Relaxed structures from a DFT study of the fcc Cu(111) / 7 atomic planes of Ti-terminated rock-salt TiN(111) / fcc Cu(111) junction

They can include metastable forms and reference structures, such as a clean host or a free molecule. Learned potentials proposed many of the starting structures, and made any amorphous part.

The stack (Cu128N27Ti36), relaxed in r2SCAN under constraints:
191
Lattice="9.0703 0 0 -4.5351 7.8551 0 0 0 42" pbc="T T F"
Cu 5.233 0.201 6.5
Cu 2.791 0.806 6.5
Cu 0.349 1.41 6.5
Cu 6.977 2.014 6.5
Cu 4.535 2.618 6.5
Cu 2.093 3.223 6.5
Cu -0.349 3.827 6.5
Cu 6.279 4.431 6.5
Cu 3.837 5.035 6.5
Cu 1.395 5.64 6.5
Cu -1.047 6.244 6.5
Cu -3.489 6.848 6.5
Cu 3.14 7.452 6.5
Cu 1.395 0.403 8.572
Cu 8.024 1.007 8.572
Cu 5.582 1.611 8.572
Cu 3.14 2.216 8.572
Cu 0.698 2.82 8.572
Cu -1.744 3.424 8.572
Cu 4.884 4.028 8.572
Cu 2.442 4.632 8.572
Cu 0 5.237 8.572
Cu -2.442 5.841 8.572
Cu 4.186 6.445 8.572
Cu 1.744 7.049 8.572
Cu -0.698 7.654 8.572
Cu 6.628 0.604 10.638
Cu 4.186 1.209 10.637
Cu 1.741 1.8 10.637
Cu -0.697 2.403 10.635
Cu 5.922 3.01 10.626
Cu 3.476 3.623 10.637
Cu 1.048 4.225 10.626
Cu -1.4 4.828 10.604
Cu 5.219 5.432 10.635
Cu 2.779 6.039 10.638
Cu 0.348 6.65 10.633
Cu -2.101 7.251 10.626
Cu 4.534 7.842 10.639
Cu 5.249 0.216 12.724
Cu 2.822 0.788 12.706
Cu 0.346 1.377 12.725
Cu 6.975 2.047 12.723
Cu 4.521 2.656 12.706
Cu 2.055 3.194 12.706
Cu -0.368 3.835 12.661
Cu 6.291 4.432 12.66
Cu 3.803 5.046 12.724
Cu 1.356 5.625 12.72
Cu -1.057 6.221 12.659
Cu -3.467 6.822 12.723
Cu 3.133 7.452 12.703
Cu 0.423 2.871 14.744
Cu 5.057 4.231 14.743
Cu -1.405 4.83 14.747
Cu -0.624 7.389 14.742
Cu 1.489 0.373 14.776
Cu 7.904 1.022 14.773
Cu 5.538 1.706 14.775
Cu 3.128 2.215 14.802
Cu 2.362 4.555 14.775
Cu 4.245 6.53 14.772
Cu 1.773 6.944 14.772
Ti -1.436 3.073 16.791
Ti -2.908 5.743 16.791
Ti 0.139 5.684 16.791
Ti 0.108 0.462 16.927
Ti 3.139 0.497 16.923
Ti 6.164 0.472 16.928
Ti 1.643 3.072 16.923
Ti 4.621 3.077 16.923
Ti 3.126 5.71 16.928
N 1.618 1.343 18.037
N 4.647 1.338 18.039
N 7.665 1.354 18.023
N 0.096 3.953 17.971
N 3.137 3.964 18.038
N 6.156 3.976 17.971
N -1.388 6.572 17.971
N 1.613 6.572 18.023
N 4.656 6.575 18.022
Ti -1.402 4.834 19.148
Ti 0.094 2.222 19.202
Ti 3.134 2.215 19.239
Ti 6.165 2.216 19.211
Ti 1.617 4.842 19.208
Ti 4.658 4.845 19.201
Ti -2.916 7.444 19.205
Ti 0.113 7.437 19.205
Ti 3.134 7.453 19.223
N -1.404 3.095 20.441
N -2.904 5.704 20.439
N 0.106 5.703 20.441
N 0.108 0.472 20.454
N 3.138 0.464 20.456
N 6.156 0.471 20.462
N 1.615 3.09 20.451
N 4.651 3.089 20.457
N 3.131 5.706 20.454
Ti 1.618 1.341 21.687
Ti 4.649 1.335 21.709
Ti 7.663 1.343 21.708
Ti 0.108 3.965 21.677
Ti 3.137 3.961 21.688
Ti 6.157 3.959 21.686
Ti -1.399 6.576 21.685
Ti 1.626 6.586 21.708
Ti 4.644 6.582 21.695
N 0.104 2.226 22.887
N 3.129 2.206 22.889
N 6.152 2.219 22.915
N -1.399 4.839 22.873
N 1.631 4.835 22.887
N 4.651 4.83 22.877
N -2.918 7.45 22.877
N 0.11 7.444 22.914
N 3.139 7.457 22.917
Ti 0.139 0.49 24.013
Ti 3.108 0.454 24.01
Ti 6.156 0.468 24.032
Ti -1.402 3.12 24.011
Ti 1.621 3.089 23.997
Ti 4.615 3.104 24.013
Ti -2.912 5.706 23.994
Ti 0.112 5.672 24.013
Ti 3.16 5.692 24.01
Cu 3.856 1.307 26.245
Cu 1.36 1.644 26.172
Cu 3.014 3.592 26.17
Cu 0.508 4.055 26.174
Cu -1.789 4.766 26.194
Cu 4.781 5.223 26.195
Cu 2.063 5.93 26.248
Cu -2.646 7.154 26.195
Cu -1.036 2.065 26.251
Cu 5.731 2.912 26.27
Cu -0.262 6.746 26.27
Cu 3.949 7.494 26.273
Cu 6.164 0.485 26.477
Cu 2.353 0.681 28.3
Cu -0.083 1.224 28.344
Cu 4.089 2.549 28.342
Cu 1.621 3.09 28.286
Cu -0.828 3.664 28.301
Cu 5.82 4.32 28.333
Cu 3.342 4.929 28.301
Cu 0.86 5.501 28.342
Cu -1.539 6.113 28.331
Cu 5.122 6.696 28.332
Cu 4.739 0.094 28.42
Cu 6.537 1.895 28.425
Cu 2.66 7.29 28.422
Cu 0.933 0.268 30.41
Cu 7.561 0.874 30.439
Cu 5.104 1.491 30.439
Cu 2.666 2.087 30.392
Cu 0.228 2.687 30.392
Cu 6.855 3.306 30.426
Cu 4.407 3.909 30.41
Cu 1.965 4.498 30.392
Cu -0.481 5.098 30.41
Cu -2.915 5.71 30.418
Cu 3.721 6.306 30.425
Cu 1.263 6.91 30.439
Cu -1.183 7.518 30.425
Cu 6.149 0.463 32.479
Cu 3.707 1.067 32.479
Cu 1.265 1.671 32.479
Cu -1.177 2.275 32.479
Cu 5.452 2.88 32.479
Cu 3.01 3.484 32.479
Cu 0.568 4.088 32.479
Cu -1.874 4.692 32.479
Cu 4.754 5.297 32.479
Cu 2.312 5.901 32.479
Cu -0.13 6.505 32.479
Cu -2.572 7.109 32.479
Cu 4.056 7.713 32.479
Cu 4.754 0.06 34.55
Cu 2.312 0.664 34.55
Cu -0.13 1.268 34.55
Cu 6.498 1.873 34.55
Cu 4.056 2.477 34.55
Cu 1.614 3.081 34.55
Cu -0.828 3.685 34.55
Cu 5.8 4.289 34.55
Cu 3.358 4.894 34.55
Cu 0.916 5.498 34.55
Cu -1.526 6.102 34.55
Cu 5.103 6.706 34.55
Cu 2.661 7.311 34.55

The stack (Cu128N27Ti36), relaxed in r2SCAN under constraints:
191
Lattice="9.0703 0 0 -4.5351 7.8551 0 0 0 42" pbc="T T F"
Cu 5.233 0.201 6.5
Cu 2.791 0.806 6.5
Cu 0.349 1.41 6.5
Cu 6.977 2.014 6.5
Cu 4.535 2.618 6.5
Cu 2.093 3.223 6.5
Cu -0.349 3.827 6.5
Cu 6.279 4.431 6.5
Cu 3.837 5.035 6.5
Cu 1.395 5.64 6.5
Cu -1.047 6.244 6.5
Cu -3.489 6.848 6.5
Cu 3.14 7.452 6.5
Cu 1.395 0.403 8.572
Cu 8.024 1.007 8.572
Cu 5.582 1.611 8.572
Cu 3.14 2.216 8.572
Cu 0.698 2.82 8.572
Cu -1.744 3.424 8.572
Cu 4.884 4.028 8.572
Cu 2.442 4.632 8.572
Cu 0 5.237 8.572
Cu -2.442 5.841 8.572
Cu 4.186 6.445 8.572
Cu 1.744 7.049 8.572
Cu -0.698 7.654 8.572
Cu 6.622 0.596 10.625
Cu 4.192 1.216 10.632
Cu 1.744 1.804 10.645
Cu -0.696 2.389 10.632
Cu 5.928 3.013 10.631
Cu 3.479 3.623 10.645
Cu 1.038 4.216 10.644
Cu -1.401 4.817 10.626
Cu 5.22 5.432 10.627
Cu 2.765 6.037 10.632
Cu 0.34 6.641 10.63
Cu -2.093 7.246 10.627
Cu 4.528 7.842 10.632
Cu 5.241 0.193 12.699
Cu 2.856 0.805 12.694
Cu 0.379 1.357 12.733
Cu 6.957 1.994 12.699
Cu 4.544 2.667 12.734
Cu 2.084 3.214 12.728
Cu -0.387 3.749 12.692
Cu 6.249 4.456 12.685
Cu 3.783 5.089 12.692
Cu 1.328 5.621 12.732
Cu -1.073 6.2 12.683
Cu -3.459 6.842 12.684
Cu 3.123 7.462 12.7
Cu 7.022 3.416 14.75
Cu 4.317 6.681 14.75
Cu -0.567 7.392 14.748
Cu 1.681 0.31 14.77
Cu 7.993 1.086 14.809
Cu 5.496 1.542 14.809
Cu 3.197 2.254 14.826
Cu 0.691 2.717 14.827
Cu 4.784 4.313 14.769
Cu 2.345 4.656 14.826
Cu -0.231 5.003 14.768
Cu 1.817 7.003 14.808
Ti -2.46 5.826 16.771
Ti 0.54 0.597 16.961
Ti 3.585 0.621 16.963
Ti 6.613 0.589 16.996
Ti -0.918 3.196 16.963
Ti 2.077 3.21 16.992
Ti 5.106 3.185 16.96
Ti 0.585 5.844 16.961
Ti 3.564 5.808 16.963
N 6.616 4.095 18.035
N -0.961 6.698 18.035
N 5.107 6.688 18.038
N 2.066 1.46 18.083
N 5.099 1.46 18.098
N 8.122 1.464 18.098
N 0.569 4.093 18.083
N 3.596 4.076 18.086
N 2.083 6.699 18.101
Ti -0.96 4.966 19.234
Ti 5.116 4.96 19.246
Ti -2.464 7.554 19.239
Ti 0.559 2.336 19.283
Ti 3.593 2.335 19.287
Ti 6.615 2.335 19.272
Ti 2.079 4.96 19.295
Ti 0.568 7.574 19.277
Ti 3.585 7.571 19.285
N 0.568 0.579 20.513
N 3.583 0.584 20.505
N 6.615 0.582 20.519
N -0.949 3.217 20.508
N 2.083 3.215 20.522
N 5.098 3.221 20.514
N -2.466 5.829 20.496
N 0.565 5.827 20.513
N 3.596 5.825 20.53
Ti 2.073 1.464 21.74
Ti 5.106 1.463 21.744
Ti 0.563 4.08 21.75
Ti 6.615 4.083 21.742
Ti -0.949 6.694 21.732
Ti 8.121 1.464 21.755
Ti 3.595 4.1 21.788
Ti 2.091 6.688 21.792
Ti 5.085 6.694 21.781
N 0.567 2.339 22.928
N 3.599 2.339 22.944
N 6.614 2.335 22.928
N -0.952 4.955 22.925
N -2.466 7.579 22.941
N 0.562 7.561 22.943
N 2.091 4.956 22.992
N 5.094 4.966 22.989
N 3.584 7.559 22.991
Ti 3.588 0.588 24.035
Ti -0.947 3.21 24.031
Ti 0.559 0.615 24.066
Ti 6.584 0.603 24.064
Ti 2.08 3.178 24.065
Ti 5.126 3.201 24.066
Ti -2.434 5.846 24.063
Ti 0.546 5.81 24.066
Ti 3.59 5.829 24.256
Cu 4.979 1.087 26.199
Cu 2.477 1.55 26.202
Cu 0.178 2.262 26.217
Cu 6.749 2.715 26.219
Cu -0.678 4.652 26.219
Cu -1.207 6.999 26.201
Cu 7.722 0.387 26.275
Cu 3.992 3.497 26.259
Cu 1.707 4.269 26.278
Cu 5.893 4.975 26.279
Cu 1.367 6.656 26.256
Cu -3.645 7.345 26.259
Cu 6.065 0.056 28.333
Cu 3.594 0.59 28.299
Cu 1.134 1.138 28.294
Cu 7.791 1.811 28.327
Cu 5.298 2.448 28.294
Cu 2.822 2.999 28.335
Cu 0.437 3.612 28.328
Cu -1.98 4.197 28.328
Cu 4.602 4.819 28.345
Cu 2.217 5.46 28.342
Cu -0.185 6.038 28.294
Cu -2.64 6.571 28.335
Cu 3.964 7.205 28.342
Cu 2.202 0.184 30.382
Cu -0.248 0.793 30.395
Cu 6.376 1.417 30.394
Cu 3.937 2.001 30.383
Cu 1.489 2.59 30.395
Cu -0.941 3.21 30.402
Cu 5.687 3.82 30.395
Cu 3.239 4.415 30.4
Cu 0.806 5.02 30.397
Cu -1.619 5.624 30.394
Cu 4.996 6.23 30.4
Cu 2.547 6.844 30.4
Cu 0.108 7.445 30.382
Cu 7.428 0.383 32.455
Cu 4.986 0.988 32.455
Cu 2.544 1.592 32.455
Cu 0.102 2.196 32.455
Cu 6.73 2.8 32.455
Cu 4.288 3.405 32.455
Cu 1.846 4.009 32.455
Cu -0.596 4.613 32.455
Cu 6.032 5.217 32.455
Cu 3.59 5.821 32.455
Cu 1.148 6.426 32.455
Cu -1.294 7.03 32.455
Cu -3.736 7.634 32.455
Cu 3.59 0.585 34.527
Cu 1.148 1.189 34.527
Cu 7.777 1.793 34.527
Cu 5.335 2.397 34.527
Cu 2.893 3.002 34.527
Cu 0.451 3.606 34.527
Cu -1.991 4.21 34.527
Cu 4.637 4.814 34.527
Cu 2.195 5.419 34.527
Cu -0.247 6.023 34.527
Cu -2.689 6.627 34.527
Cu 3.939 7.231 34.527
Cu 1.497 7.836 34.527

One of the parted halves (Cu65N27Ti36), relaxed in r2SCAN with the first 26 atoms held:
128
Lattice="9.0703 0 0 -4.5351 7.8551 0 0 0 42" pbc="T T F"
Cu 5.233 0.201 6.5
Cu 2.791 0.806 6.5
Cu 0.349 1.41 6.5
Cu 6.977 2.014 6.5
Cu 4.535 2.618 6.5
Cu 2.093 3.223 6.5
Cu -0.349 3.827 6.5
Cu 6.279 4.431 6.5
Cu 3.837 5.035 6.5
Cu 1.395 5.64 6.5
Cu -1.047 6.244 6.5
Cu -3.489 6.848 6.5
Cu 3.14 7.452 6.5
Cu 1.395 0.403 8.572
Cu 8.024 1.007 8.572
Cu 5.582 1.611 8.572
Cu 3.14 2.216 8.572
Cu 0.698 2.82 8.572
Cu -1.744 3.424 8.572
Cu 4.884 4.028 8.572
Cu 2.442 4.632 8.572
Cu 0 5.237 8.572
Cu -2.442 5.841 8.572
Cu 4.186 6.445 8.572
Cu 1.744 7.049 8.572
Cu -0.698 7.654 8.572
Cu 6.623 0.594 10.633
Cu 4.189 1.206 10.641
Cu -0.7 2.395 10.642
Cu 5.923 2.998 10.626
Cu -1.396 4.813 10.612
Cu 5.217 5.429 10.612
Cu 2.775 6.036 10.642
Cu 0.356 6.641 10.626
Cu -2.091 7.248 10.612
Cu 4.521 7.853 10.626
Cu 1.742 1.805 10.659
Cu 3.48 3.617 10.66
Cu 1.042 4.216 10.66
Cu 6.242 4.409 12.628
Cu -1.032 6.209 12.632
Cu -3.488 6.869 12.629
Cu 5.247 0.191 12.722
Cu 2.848 0.803 12.709
Cu 6.959 1.985 12.721
Cu -0.38 3.756 12.711
Cu 3.792 5.079 12.709
Cu 3.121 7.464 12.721
Cu 0.366 1.376 12.751
Cu 4.537 2.639 12.752
Cu 2.088 3.213 12.767
Cu 1.356 5.622 12.753
Cu -2.458 5.822 14.575
Cu 1.645 0.376 14.802
Cu 7.048 3.394 14.785
Cu 4.745 4.238 14.804
Cu -0.149 4.998 14.809
Cu 4.294 6.666 14.781
Cu -0.565 7.412 14.782
Cu 8.001 1.083 14.859
Cu 5.501 1.536 14.861
Cu 3.203 2.246 14.881
Cu 0.698 2.713 14.884
Cu 2.349 4.658 14.883
Cu 1.819 7.004 14.859
Ti 0.555 0.605 17.043
Ti 3.603 0.624 17.04
Ti -0.9 3.194 17.041
Ti 5.118 3.178 17.042
Ti -2.439 5.826 17.021
Ti 0.607 5.841 17.044
Ti 3.576 5.807 17.041
Ti 6.628 0.59 17.06
Ti 2.093 3.209 17.057
N 6.634 4.079 18.143
N -0.931 6.707 18.143
N 5.112 6.695 18.142
N 2.083 1.462 18.17
N 5.115 1.458 18.18
N 8.137 1.467 18.18
N 0.586 4.09 18.17
N 3.611 4.072 18.17
N 2.099 6.7 18.18
Ti -0.933 4.961 19.349
Ti 5.123 4.952 19.348
Ti -2.446 7.567 19.349
Ti 0.578 2.337 19.37
Ti 3.606 2.333 19.37
Ti 6.631 2.338 19.361
Ti 2.096 4.956 19.371
Ti 0.578 7.573 19.361
Ti 3.606 7.57 19.362
N 0.583 0.588 20.602
N 3.602 0.587 20.602
N 6.629 0.59 20.604
N -0.931 3.212 20.602
N 2.093 3.208 20.608
N 5.117 3.211 20.602
N -2.442 5.827 20.594
N 0.579 5.826 20.602
N 3.609 5.825 20.602
Ti 6.629 4.08 21.847
Ti -0.93 6.699 21.848
Ti 5.117 6.698 21.847
Ti 2.093 1.461 21.85
Ti 5.117 1.462 21.852
Ti 8.14 1.462 21.852
Ti 0.581 4.082 21.85
Ti 3.606 4.081 21.851
Ti 2.093 6.699 21.852
N 0.582 2.336 23.056
N 3.605 2.335 23.056
N 6.628 2.336 23.056
N -0.931 4.954 23.054
N 2.093 4.954 23.057
N 5.117 4.954 23.054
N -2.442 7.571 23.054
N 0.581 7.572 23.056
N 3.605 7.572 23.056
Ti 0.583 0.589 24.156
Ti 3.604 0.589 24.157
Ti 6.628 0.59 24.155
Ti -0.931 3.209 24.156
Ti 2.094 3.208 24.157
Ti 5.117 3.209 24.156
Ti -2.442 5.827 24.156
Ti 0.581 5.826 24.157
Ti 3.607 5.826 24.157

One of the parted halves (Cu65N27Ti36, net moment 5.4 μB), relaxed in r2SCAN with the first 26 atoms held:
128
Lattice="9.0703 0 0 -4.5351 7.8551 0 0 0 42" pbc="T T F"
Cu 5.233 0.201 6.5
Cu 2.791 0.806 6.5
Cu 0.349 1.41 6.5
Cu 6.977 2.014 6.5
Cu 4.535 2.618 6.5
Cu 2.093 3.223 6.5
Cu -0.349 3.827 6.5
Cu 6.279 4.431 6.5
Cu 3.837 5.035 6.5
Cu 1.395 5.64 6.5
Cu -1.047 6.244 6.5
Cu -3.489 6.848 6.5
Cu 3.14 7.452 6.5
Cu 1.395 0.403 8.572
Cu 8.024 1.007 8.572
Cu 5.582 1.611 8.572
Cu 3.14 2.216 8.572
Cu 0.698 2.82 8.572
Cu -1.744 3.424 8.572
Cu 4.884 4.028 8.572
Cu 2.442 4.632 8.572
Cu 0 5.237 8.572
Cu -2.442 5.841 8.572
Cu 4.186 6.445 8.572
Cu 1.744 7.049 8.572
Cu -0.698 7.654 8.572
Cu 6.623 0.594 10.633
Cu 4.189 1.206 10.641
Cu -0.7 2.395 10.642
Cu 5.922 2.998 10.626
Cu -1.397 4.813 10.612
Cu 5.217 5.429 10.612
Cu 2.775 6.036 10.642
Cu 0.355 6.641 10.626
Cu -2.091 7.249 10.612
Cu 4.521 7.853 10.626
Cu 1.742 1.805 10.659
Cu 3.48 3.617 10.66
Cu 1.042 4.216 10.659
Cu 6.241 4.41 12.628
Cu -1.032 6.21 12.631
Cu -3.488 6.869 12.629
Cu 5.247 0.191 12.721
Cu 2.848 0.803 12.71
Cu 6.958 1.985 12.72
Cu -0.381 3.756 12.709
Cu 3.791 5.079 12.709
Cu 3.121 7.463 12.721
Cu 0.365 1.376 12.751
Cu 4.536 2.64 12.752
Cu 2.087 3.213 12.767
Cu 1.356 5.622 12.753
Cu -2.456 5.823 14.575
Cu 1.644 0.377 14.804
Cu 7.047 3.395 14.783
Cu 4.745 4.239 14.804
Cu -0.149 4.998 14.807
Cu 4.294 6.665 14.782
Cu -0.564 7.413 14.781
Cu 7.997 1.082 14.859
Cu 5.499 1.537 14.859
Cu 3.202 2.248 14.88
Cu 0.694 2.712 14.883
Cu 2.347 4.656 14.882
Cu 1.819 7.002 14.859
Ti 0.547 0.604 17.043
Ti 3.594 0.623 17.039
Ti -0.907 3.192 17.04
Ti 5.11 3.177 17.041
Ti -2.449 5.826 17.02
Ti 0.599 5.841 17.043
Ti 3.568 5.806 17.04
Ti 6.62 0.589 17.059
Ti 2.085 3.208 17.056
N 6.627 4.078 18.139
N -0.939 6.705 18.139
N 5.103 6.694 18.139
N 2.075 1.461 18.167
N 5.107 1.457 18.177
N 8.129 1.466 18.177
N 0.578 4.089 18.167
N 3.603 4.071 18.167
N 2.091 6.699 18.177
Ti -0.941 4.959 19.346
Ti 5.115 4.952 19.345
Ti -2.454 7.566 19.346
Ti 0.57 2.336 19.367
Ti 3.597 2.331 19.367
Ti 6.623 2.337 19.357
Ti 2.088 4.955 19.367
Ti 0.57 7.572 19.358
Ti 3.598 7.568 19.358
N 0.575 0.587 20.603
N 3.594 0.586 20.603
N 6.62 0.588 20.606
N -0.939 3.211 20.603
N 2.085 3.207 20.609
N 5.109 3.209 20.603
N -2.45 5.825 20.595
N 0.571 5.825 20.604
N 3.601 5.824 20.603
Ti 2.085 1.46 21.848
Ti 5.109 1.461 21.849
Ti 8.132 1.46 21.849
Ti 0.573 4.08 21.848
Ti 3.598 4.079 21.848
Ti 6.621 4.079 21.844
Ti -0.938 6.698 21.844
Ti 2.085 6.698 21.849
Ti 5.108 6.697 21.844
N -0.939 4.951 23.05
N 5.111 4.953 23.05
N -2.451 7.57 23.05
N 0.574 2.335 23.051
N 3.597 2.332 23.052
N 6.619 2.335 23.051
N 2.084 4.953 23.052
N 0.574 7.571 23.051
N 3.597 7.569 23.051
Ti 0.572 0.589 24.157
Ti 3.596 0.584 24.157
Ti 6.623 0.59 24.156
Ti -0.939 3.204 24.157
Ti 2.088 3.208 24.158
Ti 5.106 3.209 24.157
Ti -2.447 5.826 24.157
Ti 0.57 5.826 24.157
Ti 3.598 5.821 24.157

One of the parted halves (Cu65), relaxed in r2SCAN with the first 26 atoms held:
65
Lattice="9.0703 0 0 -4.5351 7.8551 0 0 0 42" pbc="T T F"
Cu 6.631 0.566 32.612
Cu 4.189 1.17 32.612
Cu 1.747 1.774 32.612
Cu -0.695 2.378 32.612
Cu 5.933 2.983 32.612
Cu 3.491 3.587 32.612
Cu 1.049 4.191 32.612
Cu -1.393 4.795 32.612
Cu 5.235 5.4 32.612
Cu 2.793 6.004 32.612
Cu 0.351 6.608 32.612
Cu -2.091 7.212 32.612
Cu 4.537 7.817 32.612
Cu 5.235 0.163 34.684
Cu 2.793 0.767 34.684
Cu 0.351 1.371 34.684
Cu 6.979 1.976 34.684
Cu 4.537 2.58 34.684
Cu 2.095 3.184 34.684
Cu -0.347 3.788 34.684
Cu 6.282 4.393 34.684
Cu 3.84 4.997 34.684
Cu 1.398 5.601 34.684
Cu -1.044 6.205 34.684
Cu -3.486 6.809 34.684
Cu 3.142 7.414 34.684
Cu 6.627 0.562 26.431
Cu 4.186 1.165 26.433
Cu 1.744 1.769 26.432
Cu -0.698 2.374 26.433
Cu 5.93 2.978 26.431
Cu 3.487 3.581 26.434
Cu 1.046 4.185 26.433
Cu -1.397 4.79 26.431
Cu 5.232 5.395 26.428
Cu 2.789 6 26.433
Cu 0.348 6.603 26.433
Cu -2.095 7.207 26.428
Cu 4.534 7.812 26.431
Cu 5.234 0.159 28.484
Cu 2.792 0.764 28.482
Cu 0.351 1.368 28.483
Cu 6.979 1.974 28.483
Cu 4.537 2.577 28.483
Cu 2.092 3.181 28.483
Cu -0.35 3.786 28.483
Cu 6.278 4.391 28.481
Cu 3.837 4.995 28.481
Cu 1.396 5.598 28.484
Cu -1.048 6.202 28.483
Cu -3.489 6.807 28.48
Cu 3.139 7.413 28.483
Cu 1.395 0.362 30.546
Cu 8.024 0.968 30.548
Cu 5.582 1.573 30.548
Cu 3.139 2.176 30.547
Cu 0.696 2.78 30.548
Cu -1.745 3.386 30.547
Cu 4.883 3.989 30.546
Cu 2.441 4.592 30.547
Cu -0.001 5.197 30.548
Cu -2.443 5.802 30.547
Cu 4.185 6.405 30.547
Cu 1.745 7.01 30.549
Cu -0.698 7.614 30.548
